Relaxed structures: Fm-3m LiCl(100) on P41212 SiO2(001)

2 cells of LiCl(100) on 1 of SiO2(001), with [010] along [100]; the film is strained by −2.5% and −2.5% in the plane and +2.0% along its normal. The learned potential PET-MAD placed the film on the substrate, for up to three pairs of terminations. DFT then relaxed up to 6 Å on each side of the interface, with the rest of the substrate held and the rest of the film rigid, and the same atoms of each slab alone.

The interface (16 Cl, 16 Li, 22 O and 11 Si atoms), relaxed in r2SCAN+rVV10:
65
Lattice="4.9536 0 0 0 4.9536 0 0 0 51.2" pbc="T T F"
O 4.165 1.311 6.792
Si 0.475 0.944 7.536
O 1.103 4.433 7.703
O 1.343 1.916 8.472
Si 1.529 3.457 8.922
O 3.064 3.668 9.359
O 0.587 3.775 10.201
Si 4 3.99 10.634
O 3.791 0.576 11.073
O 3.651 3.046 11.892
Si 3.441 1.513 12.342
O 1.908 1.302 12.792
O 4.385 1.174 13.606
Si 0.964 0.964 14.056
O 1.174 4.385 14.506
O 1.302 1.908 15.32
Si 1.513 3.441 15.77
O 3.046 3.651 16.22
O 0.569 3.779 17.034
Si 3.989 3.989 17.484
O 3.779 0.569 17.933
O 3.651 3.046 18.747
Si 3.441 1.513 19.197
O 1.903 1.297 19.637
O 4.381 1.174 20.463
Si 0.964 0.975 20.909
O 1.161 4.394 21.37
O 1.325 1.922 22.158
Si 1.572 3.438 22.606
O 3.122 3.624 23.004
O 0.65 3.835 23.904
Si 4.085 4.46 23.983
O 3.868 1.017 24.152
Li 3.69 1.354 25.948
Li 1.191 3.706 26.04
Cl 3.645 3.719 26.044
Cl 1.245 1.271 26.311
Li 1.244 1.296 28.732
Cl 3.72 1.308 28.848
Cl 1.24 3.773 28.814
Li 3.72 3.791 29.052
Cl 1.241 1.304 31.456
Li 3.718 1.304 31.456
Li 1.241 3.781 31.456
Cl 3.718 3.781 31.456
Li 1.241 1.304 34.048
Cl 3.718 1.304 34.048
Cl 1.241 3.781 34.048
Li 3.718 3.781 34.048
Cl 1.241 1.304 36.639
Li 3.718 1.304 36.639
Li 1.241 3.781 36.639
Cl 3.718 3.781 36.639
Li 1.241 1.304 39.231
Cl 3.718 1.304 39.231
Cl 1.241 3.781 39.231
Li 3.718 3.781 39.231
Cl 1.242 1.302 41.792
Cl 3.719 3.779 41.792
Li 3.724 1.307 41.859
Li 1.247 3.784 41.859
Li 1.243 1.306 44.246
Li 3.72 3.783 44.246
Cl 3.72 1.302 44.431
Cl 1.244 3.779 44.431

The strained slab of Fm-3m LiCl(100) alone (16 Cl and 16 Li atoms), relaxed in r2SCAN+rVV10:
32
Lattice="4.9536 0 0 0 4.9536 0 0 0 32" pbc="T T F"
Cl 1.244 1.308 6.904
Cl 3.721 3.785 6.915
Li 3.718 1.315 7.108
Li 1.233 3.788 7.106
Li 1.243 1.31 9.473
Li 3.716 3.787 9.469
Cl 3.718 1.307 9.556
Cl 1.241 3.784 9.556
Cl 1.241 1.307 12.121
Li 3.718 1.307 12.121
Li 1.241 3.784 12.121
Cl 3.718 3.784 12.121
Li 1.241 1.307 14.712
Cl 3.718 1.307 14.712
Cl 1.241 3.784 14.712
Li 3.718 3.784 14.712
Cl 1.241 1.307 17.304
Li 3.718 1.307 17.304
Li 1.241 3.784 17.304
Cl 3.718 3.784 17.304
Li 1.241 1.307 19.895
Cl 3.718 1.307 19.895
Cl 1.241 3.784 19.895
Li 3.718 3.784 19.895
Cl 1.241 1.306 22.456
Li 3.724 1.311 22.524
Li 1.247 3.788 22.524
Cl 3.718 3.783 22.456
Li 1.243 1.309 24.91
Li 3.72 3.786 24.91
Cl 3.72 1.306 25.096
Cl 1.243 3.783 25.096

The interface (16 Cl, 16 Li, 22 O and 11 Si atoms), relaxed in r2SCAN+rVV10:
65
Lattice="4.9536 0 0 0 4.9536 0 0 0 51.2" pbc="T T F"
O 3.043 1.301 6.553
Si 1.907 0.943 7.478
O 1.261 4.457 7.778
O 1.221 1.936 8.55
Si 1.504 3.454 9.025
O 3.039 3.633 9.497
O 0.56 3.786 10.285
Si 3.986 3.989 10.753
O 3.769 0.571 11.196
O 3.651 3.046 12.017
Si 3.441 1.513 12.467
O 1.908 1.302 12.917
O 4.385 1.174 13.731
Si 0.964 0.964 14.181
O 1.174 4.385 14.631
O 1.302 1.908 15.445
Si 1.513 3.441 15.895
O 3.046 3.651 16.345
O 0.569 3.779 17.159
Si 3.989 3.989 17.608
O 3.779 0.569 18.058
O 3.651 3.046 18.872
Si 3.441 1.513 19.322
O 1.904 1.272 19.752
O 4.385 1.201 20.593
Si 0.967 0.987 21.037
O 1.146 4.424 21.545
O 1.368 1.956 22.253
Si 1.569 3.465 22.76
O 3.085 3.773 23.21
O 0.611 3.638 24.082
Si 4.06 2.994 24.236
O 3.842 1.489 24.453
Li 1.192 3.908 26.148
Li 3.69 1.224 26.273
Cl 3.644 3.807 26.257
Cl 1.243 1.336 26.558
Li 1.244 1.305 28.978
Cl 3.72 1.284 29.075
Cl 1.241 3.778 29.068
Li 3.721 3.757 29.297
Cl 1.242 1.293 31.698
Li 3.719 1.293 31.698
Li 1.242 3.769 31.698
Cl 3.719 3.769 31.698
Li 1.242 1.293 34.289
Cl 3.719 1.293 34.289
Cl 1.242 3.769 34.289
Li 3.719 3.769 34.289
Cl 1.242 1.293 36.881
Li 3.719 1.293 36.881
Li 1.242 3.769 36.881
Cl 3.719 3.769 36.881
Li 1.242 1.293 39.472
Cl 3.719 1.293 39.472
Cl 1.242 3.769 39.472
Li 3.719 3.769 39.472
Cl 1.242 1.291 42.034
Cl 3.719 3.768 42.034
Li 3.725 1.296 42.101
Li 1.248 3.773 42.101
Li 1.244 1.295 44.487
Li 3.721 3.771 44.487
Cl 3.721 1.291 44.673
Cl 1.244 3.768 44.673
